Relaxed point defects in PdGeS3 (C2/m)

Each is one defect in a periodic cell, named by the atoms that it adds and removes. Nearby atoms may have rearranged, and its site needn't be the most stable one. Unless it was free, the lattice is the bulk crystal's, which may come from another functional.

Sn in place of one S atom (Ge10Pd10S29Sn, charge -1, atomic moments summing to 0.7 μB), loosely relaxed in r2SCAN+rVV10:
50
Lattice="4.4528 -1.7311 8.723 7.0923 8.6557 0.011 -7.0923 8.6557 -0.011" pbc="T T T"
S -1.9 6.884 0.19
S -1.813 10.372 0.155
S -1.9 13.858 0.244
S -1.952 3.403 0.27
S 5.161 8.652 0.301
Sn 2.086 10.408 0.521
Ge -1.644 5.178 1.626
Ge -1.618 8.628 1.553
Ge -1.587 12.098 1.581
Ge 5.464 6.903 1.693
Ge 5.535 10.361 1.698
S 0.454 8.63 2.431
S 0.489 12.092 2.446
S 0.494 1.703 2.532
S 0.411 5.151 2.479
S 0.432 15.607 2.52
S -3.311 8.67 3.009
S 3.813 3.461 3.053
S 3.751 6.928 3.137
S 3.733 13.858 3.066
S 3.834 10.379 3.183
Pd 0.365 6.922 4.048
Pd 0.37 10.362 4.023
Pd 0.343 3.439 4.098
Pd 7.424 8.653 4.15
Pd 0.35 13.844 4.076
Pd 4.101 1.734 4.577
Pd 4.093 5.184 4.634
Pd -3.011 6.949 4.566
Pd 4.099 8.644 4.702
Pd 4.101 12.158 4.653
S 0.681 5.199 5.604
S 0.701 8.668 5.579
S 0.684 12.067 5.576
S 0.658 1.751 5.66
S 7.696 6.913 5.667
S 4.004 0.017 6.161
S 3.994 3.431 6.189
S 3.963 6.88 6.241
S 4.003 10.448 6.229
S 3.976 13.929 6.194
Ge 6.074 3.425 7.037
Ge -1.034 5.264 7.032
Ge -1.017 8.68 7.014
Ge 6.036 6.982 7.206
Ge 6.054 10.381 7.209
S 6.324 1.71 8.444
S 6.359 5.094 8.43
S -0.748 6.987 8.422
S 6.315 12.263 8.456

Sn in place of one S atom (Ge10Pd10S29Sn, charge +1, atomic moments summing to 0.8 μB), relaxed in r2SCAN+rVV10:
50
Lattice="4.4528 -1.7311 8.723 7.0923 8.6557 0.011 -7.0923 8.6557 -0.011" pbc="T T T"
S -1.877 6.898 0.232
S -1.873 10.365 0.237
S -2.023 3.455 0.339
S 5.104 8.645 0.345
S -2.002 13.788 0.311
Ge -1.51 8.628 1.591
Ge -1.615 5.221 1.693
Ge 5.477 6.855 1.685
Ge 5.444 10.386 1.723
Ge -1.628 12.05 1.679
S 0.469 1.717 2.427
S 0.508 5.143 2.404
S 0.577 8.632 2.398
S 0.485 12.123 2.424
S 0.497 15.577 2.416
S -3.153 8.676 3.12
S -3.217 5.344 3.24
S 3.824 6.898 3.193
S 3.789 10.439 3.218
S 3.84 3.312 3.259
Pd 0.375 3.465 4.011
Pd 0.483 6.907 3.975
Pd 7.391 8.651 4.015
Pd 0.484 10.371 3.981
Pd 0.415 13.835 4.005
Pd 4.127 5.12 4.7
Pd 4.101 8.671 4.709
Pd 4.112 12.226 4.722
Pd 4.449 1.546 4.804
Pd -2.68 7.252 4.912
S 0.565 1.738 5.547
S 0.693 5.193 5.546
S 0.814 8.642 5.477
S 0.738 12.113 5.54
S 7.684 6.927 5.557
S 4.086 3.388 6.284
S 3.991 6.902 6.256
S 3.961 10.443 6.27
S 4.019 13.966 6.312
Sn 2.661 -0.008 6.519
Ge -1.152 8.678 6.592
Ge 6.168 3.449 7.07
Ge -0.981 5.252 7.057
Ge 6.036 6.925 7.126
Ge 6.012 10.445 7.127
S -0.769 7.104 8.242
S 6.319 1.592 8.257
S 6.459 5.19 8.457
S 6.41 8.685 8.457
S 6.421 12.176 8.471

Na in place of one Pd atom (Ge10NaPd9S30, charge -1), relaxed in r2SCAN+rVV10:
50
Lattice="4.4528 -1.7311 8.723 7.0923 8.6557 0.011 -7.0923 8.6557 -0.011" pbc="T T T"
S -2.035 3.477 0.239
S -1.96 10.361 0.245
S -2.051 13.808 0.236
S -2.007 6.919 0.253
S 5.187 8.639 0.266
Ge -1.712 5.183 1.635
Ge 5.484 6.873 1.625
Ge -1.712 8.638 1.643
Ge 5.544 10.407 1.613
Ge -1.692 12.101 1.625
S 0.497 1.854 2.358
S 0.415 15.427 2.403
S 0.358 5.202 2.483
S 0.361 8.645 2.492
S 0.374 12.086 2.489
S 3.715 3.463 3.119
S 3.764 6.93 3.099
S -3.399 8.661 3.117
S 3.831 10.39 3.098
S 3.695 13.851 3.126
Pd 0.379 3.481 4.061
Pd 0.29 6.923 4.08
Pd 0.3 10.372 4.084
Pd 0.35 13.803 4.087
Na 7.015 8.661 4.172
Pd 4.108 5.206 4.635
Pd -3.039 6.931 4.643
Pd 4.125 8.663 4.629
Pd 4.129 12.127 4.638
Pd 4.062 1.743 4.652
S 0.67 5.208 5.616
S 0.672 8.651 5.615
S 0.708 12.092 5.623
S 0.896 1.899 5.703
S 7.919 6.746 5.741
S 3.996 0.015 6.232
S 4.031 3.491 6.219
S 4.123 6.944 6.212
S 4.172 10.39 6.2
S 4.001 13.856 6.229
Ge 6.098 3.495 7.085
Ge -1.023 5.201 7.085
Ge 6.215 6.906 7.095
Ge -1.029 8.676 7.075
Ge 6.269 10.43 7.063
S 6.296 1.756 8.464
S 6.248 5.186 8.535
S -0.774 6.949 8.465
S 6.421 8.673 8.465
S 6.246 12.14 8.503

Na in place of one Pd atom (Ge10NaPd9S30, charge +1), loosely relaxed in r2SCAN+rVV10:
50
Lattice="4.4528 -1.7311 8.723 7.0923 8.6557 0.011 -7.0923 8.6557 -0.011" pbc="T T T"
S 1.704 10.387 0.018
S -1.992 3.504 0.192
S 5.171 8.638 0.165
S -2.025 13.791 0.208
S -1.876 6.96 0.298
S -1.93 10.408 0.336
Ge 5.462 6.885 1.536
Ge 5.555 10.405 1.499
Ge -1.641 5.185 1.626
Ge -1.644 8.676 1.717
Ge -1.667 12.161 1.692
S 0.545 1.844 2.209
S 0.448 15.486 2.27
S 0.479 5.195 2.453
S 0.436 8.745 2.559
S 0.403 12.316 2.623
S 3.795 6.917 3.094
S 3.896 10.372 3.075
S 3.784 13.837 3.129
S 3.727 3.471 3.162
S -3.352 8.653 3.157
Na 6.574 8.681 3.814
Pd 0.392 3.415 3.873
Pd 0.412 6.935 4.033
Pd 0.373 10.535 4.121
Pd 0.305 14.144 4.139
Pd 4.214 12.101 4.625
Pd 4.097 1.742 4.683
Pd 4.109 5.208 4.667
Pd -2.973 6.913 4.655
Pd 4.027 8.649 4.656
S 0.74 5.105 5.477
S 0.754 8.704 5.56
S 0.691 12.331 5.644
S 7.739 7.166 5.899
S 7.935 9.433 5.86
S 4.086 -0.005 6.243
S 4.145 10.393 6.209
S 4.066 13.812 6.223
S 4.001 3.494 6.251
S 3.964 6.936 6.258
Ge -0.922 5.159 6.968
Ge -0.924 8.653 7.038
Ge 6.078 3.493 7.085
Ge 6.175 10.221 7.156
Ge 5.932 6.957 7.334
S 6.618 12.059 8.312
S 6.393 1.748 8.426
S -0.613 6.879 8.373
S 6.33 5.172 8.571

Na in place of one Pd atom (Ge10NaPd9S30, atomic moments summing to 0.8 μB), relaxed in r2SCAN+rVV10:
50
Lattice="4.4528 -1.7311 8.723 7.0923 8.6557 0.011 -7.0923 8.6557 -0.011" pbc="T T T"
S -2.02 3.481 0.217
S 5.185 8.626 0.234
S -2.041 13.803 0.229
S -1.983 6.926 0.256
S -1.945 10.373 0.261
Ge -1.704 5.184 1.626
Ge 5.451 6.874 1.612
Ge 5.498 10.397 1.575
Ge -1.698 12.111 1.642
Ge -1.706 8.645 1.653
S 0.493 1.835 2.299
S 0.411 15.448 2.38
S 0.379 5.178 2.476
S 0.369 8.656 2.502
S 0.368 12.138 2.522
S 3.708 3.466 3.134
S 3.759 6.927 3.107
S -3.395 8.662 3.128
S 3.831 10.385 3.099
S 3.714 13.849 3.127
Pd 0.368 3.397 4.019
Pd 0.299 6.906 4.061
Pd 0.306 10.397 4.084
Pd 0.333 13.897 4.116
Na 7.016 8.657 4.172
Pd 4.111 5.206 4.647
Pd -3.025 6.929 4.645
Pd 4.118 8.66 4.636
Pd 4.139 12.124 4.635
Pd 4.067 1.743 4.663
S 0.667 5.163 5.569
S 0.676 8.649 5.588
S 0.693 12.123 5.617
S 0.884 1.879 5.718
S 7.914 6.76 5.803
S 4 0.013 6.238
S 4.021 3.492 6.234
S 4.102 6.947 6.223
S 4.153 10.39 6.205
S 4.005 13.85 6.225
Ge 6.084 3.499 7.098
Ge -1.012 5.183 7.065
Ge 6.167 6.921 7.142
Ge -1.017 8.665 7.056
Ge 6.235 10.429 7.083
S -0.728 6.932 8.433
S 6.34 1.743 8.456
S 6.403 8.686 8.498
S 6.275 12.145 8.504
S 6.261 5.183 8.557

Cr in place of one Ge atom (CrGe9Pd10S30, charge +2, atomic moments summing to 1.8 μB), loosely relaxed in r2SCAN+rVV10:
50
Lattice="4.4528 -1.7311 8.723 7.0923 8.6557 0.011 -7.0923 8.6557 -0.011" pbc="T T T"
S -1.955 3.471 0.222
S 5.152 8.649 0.224
S -1.903 13.801 0.208
S -1.938 7.044 0.41
S -1.821 10.228 0.363
Ge -1.634 5.162 1.646
Ge 5.413 6.901 1.588
Ge 5.419 10.383 1.608
Ge -1.613 12.101 1.631
Cr -1.615 8.645 1.828
S 0.391 1.721 2.487
S 0.441 5.176 2.462
S 0.457 8.645 2.451
S 0.455 12.109 2.479
S 0.373 15.56 2.498
S 3.791 3.447 3.111
S 3.769 6.919 3.125
S -3.35 8.663 3.132
S 3.768 10.391 3.135
S 3.781 13.856 3.134
Pd 0.238 6.926 4.031
Pd 0.274 10.361 4.035
Pd 0.329 3.459 4.057
Pd 7.363 8.647 4.07
Pd 0.311 13.832 4.066
Pd 4.163 5.194 4.634
Pd -2.938 6.937 4.642
Pd 4.165 8.658 4.639
Pd 4.136 1.73 4.655
Pd 4.113 12.122 4.66
S 0.687 1.73 5.585
S 0.693 5.218 5.556
S 7.778 6.924 5.597
S 0.634 8.644 5.571
S 0.722 12.085 5.57
S 4.015 0.014 6.245
S 4.065 3.48 6.224
S 4.038 6.922 6.222
S 4.022 10.389 6.241
S 4.017 13.862 6.232
Ge 6.14 3.465 7.08
Ge -0.991 5.226 7.063
Ge 6.104 6.937 7.087
Ge -1.013 8.674 7.101
Ge 6.101 10.413 7.084
S 6.392 1.742 8.489
S 6.386 5.2 8.464
S -0.719 6.937 8.471
S 6.351 8.677 8.478
S 6.424 12.157 8.456

Cr in place of one Ge atom (CrGe9Pd10S30, atomic moments summing to 1.8 μB), loosely relaxed in r2SCAN+rVV10:
50
Lattice="4.4528 -1.7311 8.723 7.0923 8.6557 0.011 -7.0923 8.6557 -0.011" pbc="T T T"
S -1.912 13.823 0.238
S -1.933 3.458 0.252
S 5.173 8.64 0.259
S -1.889 10.275 0.334
S -1.947 7.017 0.383
Ge -1.65 5.196 1.638
Ge 5.446 6.901 1.642
Ge 5.45 10.376 1.646
Ge -1.63 12.081 1.62
Cr -1.607 8.663 1.829
S 0.436 1.718 2.474
S 0.428 5.175 2.472
S 0.484 8.648 2.481
S 0.444 12.116 2.471
S 0.429 15.566 2.478
S 3.776 3.458 3.111
S 3.751 6.92 3.107
S 3.765 10.381 3.123
S 3.763 13.832 3.139
S -3.359 8.648 3.152
Pd 0.308 6.925 4.037
Pd 0.317 10.381 4.037
Pd 0.357 3.454 4.055
Pd 7.449 8.649 4.066
Pd 0.365 13.845 4.058
Pd 4.114 5.198 4.636
Pd 4.097 8.65 4.647
Pd 4.096 1.733 4.652
Pd -3 6.919 4.651
Pd 4.091 12.108 4.666
S 0.695 1.731 5.586
S 0.679 5.202 5.576
S 7.786 6.926 5.602
S 0.658 8.657 5.575
S 0.719 12.111 5.58
S 4.005 0.012 6.244
S 4.058 3.485 6.221
S 4.014 6.925 6.227
S 4.014 10.375 6.245
S 4.005 13.845 6.247
Ge 6.127 3.479 7.066
Ge -1.004 5.212 7.058
Ge 6.089 6.943 7.067
Ge -1.012 8.672 7.067
Ge 6.097 10.398 7.07
S -0.715 6.941 8.445
S 6.395 12.136 8.449
S 6.388 1.747 8.458
S 6.382 5.211 8.453
S 6.387 8.669 8.459

Cr in place of one Ge atom (CrGe9Pd10S30, charge -2, atomic moments summing to 3.3 μB), loosely relaxed in r2SCAN+rVV10:
50
Lattice="4.4528 -1.7311 8.723 7.0923 8.6557 0.011 -7.0923 8.6557 -0.011" pbc="T T T"
S -1.924 6.837 0.179
S -1.908 10.437 0.176
S -1.91 3.397 0.252
S 5.193 8.629 0.278
S -1.927 13.863 0.258
Ge -1.678 5.197 1.585
Cr -1.67 8.632 1.59
Ge -1.662 12.07 1.592
Ge 5.442 6.901 1.666
Ge 5.463 10.36 1.659
S 0.443 1.707 2.504
S 0.388 5.156 2.483
S 0.373 8.655 2.516
S 0.405 12.134 2.49
S 0.421 15.577 2.512
S 3.754 3.479 3.107
S 3.739 6.932 3.12
S 3.759 10.376 3.112
S 3.735 13.824 3.102
S -3.263 8.649 3.15
Pd 0.356 3.451 4.078
Pd 0.336 6.927 4.061
Pd 7.459 8.652 4.109
Pd 0.359 10.388 4.069
Pd 0.35 13.848 4.088
Pd 4.104 5.205 4.649
Pd -2.997 6.92 4.646
Pd 4.109 12.114 4.641
Pd 4.098 1.737 4.66
Pd 4.097 8.66 4.659
S 0.717 1.734 5.629
S 0.699 5.179 5.605
S 7.776 6.925 5.649
S 0.742 8.659 5.588
S 0.712 12.14 5.626
S 4.038 0 6.238
S 4.048 3.5 6.237
S 4.01 6.938 6.246
S 4.043 10.405 6.233
S 4.043 13.823 6.245
Ge -0.97 8.671 7.027
Ge 6.105 3.501 7.084
Ge -0.982 5.191 7.07
Ge 6.076 6.942 7.112
Ge 6.107 10.405 7.097
S 6.368 1.746 8.446
S -0.703 6.941 8.435
S 6.365 5.224 8.504
S 6.367 8.676 8.493
S 6.376 12.121 8.493

Cr in place of one Ge atom (CrGe9Pd10S30, charge -1, atomic moments summing to 2.6 μB), loosely relaxed in r2SCAN+rVV10:
50
Lattice="4.4528 -1.7311 8.723 7.0923 8.6557 0.011 -7.0923 8.6557 -0.011" pbc="T T T"
S -1.92 3.367 0.233
S -1.947 6.827 0.171
S 5.18 8.598 0.278
S -1.913 13.811 0.271
S -1.895 10.302 0.35
Ge -1.652 5.157 1.551
Ge 5.453 6.874 1.671
Cr -1.637 8.502 1.684
Ge 5.459 10.332 1.655
Ge -1.628 12.057 1.652
S 0.443 1.703 2.484
S 0.409 5.174 2.451
S 0.421 8.71 2.503
S 0.45 12.143 2.506
S 0.436 15.573 2.507
S 3.771 3.491 3.138
S 3.754 6.923 3.132
S -3.296 8.714 3.136
S 3.764 10.372 3.118
S 3.787 13.837 3.092
Pd 0.347 3.46 4.044
Pd 0.3 6.941 4.017
Pd 7.447 8.656 4.095
Pd 0.377 10.409 4.084
Pd 0.37 13.859 4.097
Pd -2.971 6.942 4.601
Pd 4.099 12.12 4.637
Pd 4.085 1.757 4.679
Pd 4.108 5.214 4.674
Pd 4.092 8.66 4.663
S 0.681 1.749 5.602
S 0.68 5.208 5.555
S 7.776 6.945 5.646
S 0.694 8.648 5.574
S 0.725 12.151 5.638
S 4.019 -0.003 6.226
S 3.997 10.403 6.24
S 4.017 13.863 6.207
S 4.049 3.502 6.261
S 4.006 6.948 6.261
Ge -1 5.219 7.036
Ge -0.995 8.678 7.04
Ge 6.115 3.502 7.092
Ge 6.076 6.958 7.11
Ge 6.075 10.414 7.076
S -0.713 6.942 8.427
S 6.364 12.151 8.448
S 6.39 1.741 8.453
S 6.368 5.232 8.498
S 6.365 8.7 8.483

Cr in place of one Ge atom (CrGe9Pd10S30, charge +1, atomic moments summing to 1 μB), loosely relaxed in r2SCAN+rVV10:
50
Lattice="4.4528 -1.7311 8.723 7.0923 8.6557 0.011 -7.0923 8.6557 -0.011" pbc="T T T"
S -1.944 3.444 0.236
S -1.9 13.807 0.237
S 5.168 8.63 0.259
S -1.933 7.028 0.409
S -1.807 10.232 0.369
Ge -1.628 5.146 1.646
Ge 5.445 6.894 1.646
Ge 5.448 10.361 1.645
Ge -1.603 12.103 1.649
Cr -1.598 8.637 1.821
S 0.472 8.643 2.443
S 0.438 1.712 2.469
S 0.449 5.17 2.454
S 0.472 12.106 2.468
S 0.432 15.555 2.479
S 3.784 3.441 3.106
S 3.746 6.912 3.111
S -3.336 8.658 3.123
S 3.76 10.377 3.123
S 3.782 13.846 3.128
Pd 0.348 3.452 4.047
Pd 0.251 6.922 4.017
Pd 0.283 10.36 4.026
Pd 7.453 8.643 4.061
Pd 0.37 13.832 4.058
Pd 4.116 5.189 4.635
Pd -2.959 6.93 4.638
Pd 4.097 8.647 4.645
Pd 4.117 1.726 4.653
Pd 4.096 12.111 4.654
S 0.704 1.727 5.576
S 0.669 5.215 5.552
S 7.803 6.92 5.592
S 0.608 8.642 5.567
S 0.72 12.081 5.564
S 3.983 0.009 6.247
S 4.049 3.476 6.222
S 4.019 6.912 6.216
S 4.011 10.382 6.234
S 3.993 13.854 6.231
Ge -1.013 5.219 7.049
Ge 6.1 6.93 7.047
Ge 6.129 3.465 7.06
Ge -1.041 8.668 7.086
Ge 6.099 10.402 7.052
S 6.395 5.201 8.438
S 6.354 8.665 8.447
S 6.413 12.143 8.431
S 6.394 1.741 8.466
S -0.726 6.935 8.451

Fe in place of one Ge atom (FeGe9Pd10S30, charge -2, atomic moments summing to 3.6 μB), loosely relaxed in r2SCAN+rVV10:
50
Lattice="4.4528 -1.7311 8.723 7.0923 8.6557 0.011 -7.0923 8.6557 -0.011" pbc="T T T"
S -1.919 3.411 0.25
S -1.961 6.942 0.285
S 5.185 8.632 0.271
S -1.917 10.347 0.269
S -1.933 13.857 0.256
Ge -1.666 5.225 1.574
Ge -1.655 12.052 1.583
Ge 5.444 6.899 1.657
Fe -1.602 8.645 1.715
Ge 5.454 10.367 1.652
S 0.435 1.704 2.49
S 0.403 5.162 2.482
S 0.52 8.645 2.505
S 0.415 12.128 2.484
S 0.424 15.574 2.497
S 3.772 3.47 3.115
S 3.747 6.925 3.118
S -3.361 8.651 3.14
S 3.759 10.377 3.114
S 3.76 13.832 3.112
Pd 0.354 3.446 4.066
Pd 0.381 6.917 4.056
Pd 7.439 8.647 4.095
Pd 0.385 10.387 4.058
Pd 0.343 13.849 4.076
Pd -3.008 6.921 4.64
Pd 4.107 12.114 4.643
Pd 4.083 1.735 4.656
Pd 4.099 5.205 4.652
Pd 4.091 8.656 4.655
S 0.698 1.726 5.617
S 0.718 5.171 5.597
S 7.754 6.925 5.642
S 0.737 8.656 5.57
S 0.699 12.14 5.616
S 4.041 0.002 6.218
S 4.033 3.492 6.24
S 3.987 6.94 6.248
S 4.021 10.396 6.236
S 4.048 13.834 6.236
Ge -0.967 8.67 7.017
Ge 6.096 3.496 7.077
Ge -0.972 5.2 7.053
Ge 6.053 6.943 7.108
Ge 6.091 10.406 7.089
S 6.381 1.741 8.439
S -0.694 6.944 8.422
S 6.345 5.219 8.495
S 6.356 8.679 8.485
S 6.379 12.13 8.476

Fe in place of one Ge atom (FeGe9Pd10S30, atomic moments summing to 3.6 μB), loosely relaxed in r2SCAN+rVV10:
50
Lattice="4.4528 -1.7311 8.723 7.0923 8.6557 0.011 -7.0923 8.6557 -0.011" pbc="T T T"
S -1.877 10.384 0.226
S -1.921 3.421 0.256
S -1.921 6.894 0.254
S 5.179 8.634 0.271
S -1.909 13.847 0.25
Ge -1.645 5.173 1.618
Fe -1.716 8.646 1.575
Ge -1.633 12.093 1.611
Ge 5.446 6.906 1.659
Ge 5.455 10.36 1.66
S 0.443 1.715 2.491
S 0.421 5.179 2.486
S 0.263 8.649 2.54
S 0.431 12.11 2.491
S 0.43 15.565 2.497
S 3.777 3.454 3.108
S 3.74 6.926 3.115
S 3.755 10.381 3.12
S 3.77 13.849 3.119
S -3.231 8.648 3.153
Pd 0.362 3.455 4.069
Pd 0.297 6.92 4.074
Pd 7.466 8.649 4.084
Pd 0.311 10.382 4.076
Pd 0.365 13.842 4.076
Pd 4.113 5.2 4.638
Pd 4.096 8.656 4.649
Pd 4.103 12.118 4.649
Pd 4.127 1.731 4.655
Pd -2.959 6.927 4.651
S 0.708 1.732 5.604
S 0.706 5.194 5.593
S 7.795 6.924 5.62
S 0.669 8.654 5.606
S 0.729 12.116 5.604
S 4.052 3.482 6.219
S 4.017 6.928 6.225
S 4.025 10.397 6.229
S 4.021 13.848 6.237
S 4.022 0.01 6.253
Ge 6.12 3.483 7.082
Ge -0.99 5.212 7.065
Ge 6.09 6.946 7.076
Ge -1.002 8.674 7.091
Ge 6.1 10.402 7.077
S 6.377 1.755 8.479
S 6.369 5.217 8.468
S -0.716 6.935 8.463
S 6.367 8.672 8.471
S 6.384 12.136 8.46

Fe in place of one Ge atom (FeGe9Pd10S30, charge +2, atomic moments summing to 1.8 μB), loosely relaxed in r2SCAN+rVV10:
50
Lattice="4.4528 -1.7311 8.723 7.0923 8.6557 0.011 -7.0923 8.6557 -0.011" pbc="T T T"
S -1.95 3.488 0.221
S 5.162 8.654 0.211
S -1.9 13.792 0.188
S -1.86 10.156 0.411
S -1.946 7.125 0.479
Ge -1.643 5.188 1.644
Ge 5.417 6.899 1.568
Ge 5.427 10.392 1.601
Ge -1.621 12.076 1.601
Fe -1.607 8.659 1.874
S 0.4 1.724 2.477
S 0.435 5.181 2.455
S 0.403 8.65 2.465
S 0.443 12.108 2.466
S 0.373 15.557 2.485
S 3.799 3.452 3.104
S 3.783 6.924 3.115
S -3.292 8.646 3.149
S 3.778 10.389 3.129
S 3.777 13.847 3.147
Pd 0.335 3.463 4.049
Pd 0.207 6.93 4.018
Pd 0.233 10.367 4.022
Pd 7.357 8.647 4.059
Pd 0.276 13.831 4.057
Pd 4.151 1.728 4.637
Pd 4.2 5.198 4.621
Pd -2.938 6.927 4.647
Pd 4.192 8.658 4.636
Pd 4.113 12.113 4.67
S 0.683 5.228 5.545
S 0.68 1.731 5.573
S 7.764 6.92 5.585
S 0.611 8.648 5.566
S 0.713 12.085 5.561
S 4.006 0.018 6.249
S 4.077 3.481 6.21
S 4.057 6.921 6.216
S 4.03 10.376 6.249
S 4.011 13.85 6.246
Ge 6.143 3.458 7.088
Ge -0.991 5.226 7.065
Ge 6.114 6.941 7.103
Ge -1.022 8.672 7.105
Ge 6.111 10.408 7.093
S 6.397 1.738 8.493
S 6.388 5.197 8.47
S -0.707 6.936 8.473
S 6.371 8.676 8.493
S 6.44 12.157 8.456

Fe in place of one Ge atom (FeGe9Pd10S30, charge -4), loosely relaxed in r2SCAN+rVV10:
50
Lattice="4.4528 -1.7311 8.723 7.0923 8.6557 0.011 -7.0923 8.6557 -0.011" pbc="T T T"
S -1.871 3.385 0.22
S -1.883 6.937 0.247
S -1.927 13.869 0.233
S 5.222 8.632 0.287
S -1.915 10.325 0.264
Fe -1.676 8.62 1.539
Ge -1.665 5.198 1.569
Ge -1.676 12.065 1.577
Ge 5.434 6.89 1.668
Ge 5.47 10.374 1.662
S 0.163 8.653 2.436
S 0.443 1.71 2.528
S 0.399 5.117 2.473
S 0.394 12.163 2.465
S 0.404 15.577 2.532
S -3.108 8.671 3
S 3.709 13.785 3.045
S 3.723 3.53 3.06
S 3.725 6.945 3.116
S 3.75 10.381 3.1
Pd 0.292 6.951 4.01
Pd 0.324 10.367 4.01
Pd 0.376 3.458 4.102
Pd 7.45 8.653 4.146
Pd 0.354 13.83 4.103
Pd -2.928 6.941 4.527
Pd 4.141 1.741 4.565
Pd 4.102 5.198 4.646
Pd 4.124 12.131 4.626
Pd 4.12 8.669 4.671
S 0.733 5.182 5.618
S 0.822 8.663 5.551
S 0.737 12.135 5.641
S 0.744 1.741 5.671
S 7.773 6.912 5.686
S 4.08 -0.002 6.154
S 4.081 3.497 6.238
S 4.09 10.422 6.246
S 4.094 13.84 6.212
S 4.031 6.938 6.258
Ge -0.929 8.668 6.931
Ge 6.128 3.508 7.078
Ge -0.949 5.177 7.059
Ge 6.137 10.413 7.139
Ge 6.078 6.934 7.151
S 6.387 1.719 8.403
S -0.692 6.957 8.392
S 6.364 5.22 8.545
S 6.352 8.675 8.537
S 6.392 12.123 8.538

Fe in place of one Ge atom (FeGe9Pd10S30, charge -3, atomic moments summing to 2.9 μB), relaxed in r2SCAN+rVV10:
50
Lattice="4.4528 -1.7311 8.723 7.0923 8.6557 0.011 -7.0923 8.6557 -0.011" pbc="T T T"
S -1.901 3.424 0.244
S -1.928 6.935 0.261
S 5.172 8.638 0.283
S -1.966 10.364 0.254
S -1.936 13.851 0.252
Ge -1.688 5.236 1.573
Ge -1.674 12.047 1.577
Ge 5.43 6.892 1.659
Fe -1.554 8.649 1.705
Ge 5.453 10.381 1.657
S 0.434 1.712 2.472
S 0.38 5.163 2.473
S 0.571 8.648 2.494
S 0.392 12.119 2.472
S 0.409 15.561 2.468
S 3.766 3.471 3.124
S 3.73 6.909 3.098
S -3.324 8.645 3.137
S 3.777 10.401 3.12
S 3.732 13.834 3.104
Pd 0.395 6.92 4.043
Pd 0.351 3.446 4.06
Pd 7.445 8.634 4.084
Pd 0.39 10.379 4.051
Pd 0.329 13.853 4.07
Pd -3.014 6.917 4.642
Pd 4.08 1.729 4.66
Pd 4.086 5.218 4.662
Pd 4.098 8.633 4.664
Pd 4.109 12.141 4.655
S 0.708 1.73 5.614
S 0.689 5.174 5.596
S 0.768 8.654 5.573
S 0.664 12.133 5.615
S 7.745 6.912 5.653
S 4.058 -0.003 6.225
S 4.029 3.486 6.247
S 4.047 10.413 6.246
S 3.991 6.923 6.284
S 4.04 13.848 6.262
Ge -0.947 8.672 7.012
Ge 6.08 3.5 7.089
Ge -0.982 5.191 7.067
Ge 6.051 6.933 7.115
Ge 6.103 10.411 7.081
S 6.364 1.739 8.442
S -0.681 6.945 8.42
S 6.356 5.212 8.517
S 6.362 8.682 8.482
S 6.394 12.128 8.488

Fe in place of one Ge atom (FeGe9Pd10S30, charge -1, atomic moments summing to 4.5 μB), relaxed in r2SCAN+rVV10:
50
Lattice="4.4528 -1.7311 8.723 7.0923 8.6557 0.011 -7.0923 8.6557 -0.011" pbc="T T T"
S -1.92 3.429 0.263
S -1.947 6.906 0.28
S 5.182 8.636 0.274
S -1.908 10.375 0.261
S -1.92 13.843 0.261
Ge -1.651 5.2 1.616
Ge -1.642 12.074 1.616
Ge 5.452 6.903 1.659
Fe -1.616 8.643 1.678
Ge 5.46 10.368 1.659
S 0.444 1.708 2.489
S 0.422 5.168 2.48
S 0.499 8.643 2.497
S 0.429 12.115 2.487
S 0.434 15.57 2.494
S 3.767 3.465 3.117
S 3.753 6.926 3.118
S -3.346 8.651 3.136
S 3.764 10.383 3.121
S 3.762 13.839 3.121
Pd 0.361 3.45 4.065
Pd 0.361 6.917 4.054
Pd 7.449 8.646 4.089
Pd 0.359 10.377 4.058
Pd 0.357 13.843 4.073
Pd 4.1 5.202 4.649
Pd -3.004 6.926 4.644
Pd 4.08 1.733 4.656
Pd 4.094 8.659 4.654
Pd 4.099 12.12 4.653
S 0.699 1.729 5.607
S 0.698 5.184 5.594
S 7.772 6.923 5.628
S 0.707 8.653 5.58
S 0.698 12.121 5.604
S 4.019 0.006 6.23
S 4.027 3.487 6.233
S 4.001 6.936 6.238
S 4.019 10.397 6.236
S 4.02 13.848 6.241
Ge -0.991 8.673 7.039
Ge 6.095 3.488 7.073
Ge -0.994 5.206 7.056
Ge 6.072 6.945 7.09
Ge 6.093 10.405 7.08
S 6.374 1.745 8.448
S -0.705 6.944 8.432
S 6.359 5.215 8.475
S 6.368 8.677 8.473
S 6.376 12.134 8.465

Fe in place of one Ge atom (FeGe9Pd10S30, charge +1, atomic moments summing to 2.8 μB), relaxed in r2SCAN+rVV10:
50
Lattice="4.4528 -1.7311 8.723 7.0923 8.6557 0.011 -7.0923 8.6557 -0.011" pbc="T T T"
S -1.923 3.415 0.252
S 5.166 8.644 0.273
S -1.901 13.863 0.261
S -1.928 6.928 0.367
S -1.867 10.354 0.384
Ge -1.625 5.132 1.636
Ge 5.451 6.932 1.67
Fe -1.678 8.637 1.711
Ge 5.455 10.36 1.666
Ge -1.603 12.158 1.665
S 0.445 1.725 2.492
S 0.451 5.18 2.461
S 0.374 8.671 2.497
S 0.473 12.134 2.488
S 0.438 15.578 2.501
S 3.776 3.5 3.123
S 3.757 6.95 3.145
S -3.351 8.684 3.133
S 3.767 10.392 3.147
S 3.78 13.84 3.121
Pd 0.273 6.935 4.026
Pd 0.304 10.391 4.047
Pd 0.372 3.472 4.06
Pd 7.482 8.661 4.085
Pd 0.377 13.856 4.08
Pd 4.076 1.751 4.637
Pd -2.966 6.945 4.604
Pd 4.105 5.222 4.667
Pd 4.096 8.675 4.683
Pd 4.081 12.129 4.674
S 0.691 1.753 5.601
S 0.696 5.231 5.566
S 7.794 6.937 5.627
S 0.639 8.658 5.578
S 0.722 12.115 5.594
S 4.003 0.018 6.228
S 4.068 3.484 6.225
S 4.012 13.886 6.228
S 4.016 6.943 6.259
S 4.002 10.406 6.272
Ge 6.133 3.491 7.094
Ge -0.996 5.244 7.055
Ge 6.095 6.956 7.093
Ge -1.023 8.694 7.078
Ge 6.092 10.419 7.088
S 6.394 12.171 8.449
S 6.394 1.756 8.478
S 6.386 5.224 8.481
S -0.713 6.963 8.451
S 6.367 8.69 8.482
